Relaxed structures: P6/mmm YSi2(11-20) on R3m InSe(0001)

1 cell of YSi2(11-20) on 2 of InSe(0001), with [0001] along [1-210]; the film is strained by +1.2% and −1.1% in the plane and +0.5% along its normal. The learned potential PET-MAD placed the film on the substrate, for up to three pairs of terminations. DFT then relaxed up to 6 Å on each side of the interface, with the rest of the substrate held and the rest of the film rigid, and the same atoms of each slab alone.

The interface (12 In, 12 Se, 12 Si and 6 Y atoms), relaxed in r2SCAN+rVV10:
42
Lattice="4.022 0 0 0 6.9663 0 0 0 50.4" pbc="T T F"
Se 0.005 0.006 7.547
Se 2.016 3.489 7.547
In 0.005 2.328 8.82
In 2.016 5.812 8.82
In 0 2.322 11.615
In 2.011 5.805 11.615
Se 0 0 12.886
Se 2.011 3.483 12.886
Se 0 2.322 15.99
Se 2.011 5.805 15.99
In 2.011 1.161 17.26
In 0 4.644 17.26
In 2.011 1.161 20.048
In 0 4.644 20.048
Se 0 2.322 21.318
Se 2.011 5.805 21.318
Se 2.011 1.161 24.422
Se 0 4.644 24.422
In 2.011 3.491 25.688
In 0 6.96 25.675
In 2.021 3.452 28.483
In 0.01 6.938 28.452
Se 2.021 1.126 29.716
Se 0.01 4.618 29.796
Si 2.012 2.313 32.697
Si 2.012 6.873 32.698
Y 0.002 4.594 32.863
Y 0.001 1.107 34.734
Si 2.013 3.42 34.753
Si 2.013 5.761 34.754
Si 2.01 2.254 36.776
Y 0.002 4.589 36.794
Si 2.013 6.921 36.779
Y 0 1.105 38.751
Si 2.017 3.433 38.767
Si 2.011 5.744 38.77
Si 2.009 2.299 40.791
Y 4.021 4.591 40.826
Si 2.009 6.882 40.794
Y 4.019 1.113 42.601
Si 2.009 3.378 42.881
Si 2.013 5.808 42.885

The strained slab of P6/mmm YSi2(11-20) alone (12 Si and 6 Y atoms), relaxed in r2SCAN+rVV10:
18
Lattice="4.022 0 0 0 6.9663 0 0 0 24" pbc="T T F"
Si 2.012 2.31 6.914
Si 2.011 6.872 6.914
Y 0.001 4.59 7.168
Y 0.001 1.105 8.977
Si 2.012 3.413 8.988
Si 2.012 5.765 8.986
Si 2.01 2.248 11.008
Y 0.002 4.583 11.021
Si 2.012 6.917 11.013
Y 0 1.097 12.986
Si 2.017 3.425 13.001
Si 2.011 5.736 13.005
Si 2.008 2.291 15.026
Si 2.008 6.874 15.029
Y 4.02 4.583 15.061
Y 4.018 1.105 16.836
Si 2.009 3.37 17.116
Si 2.013 5.8 17.12
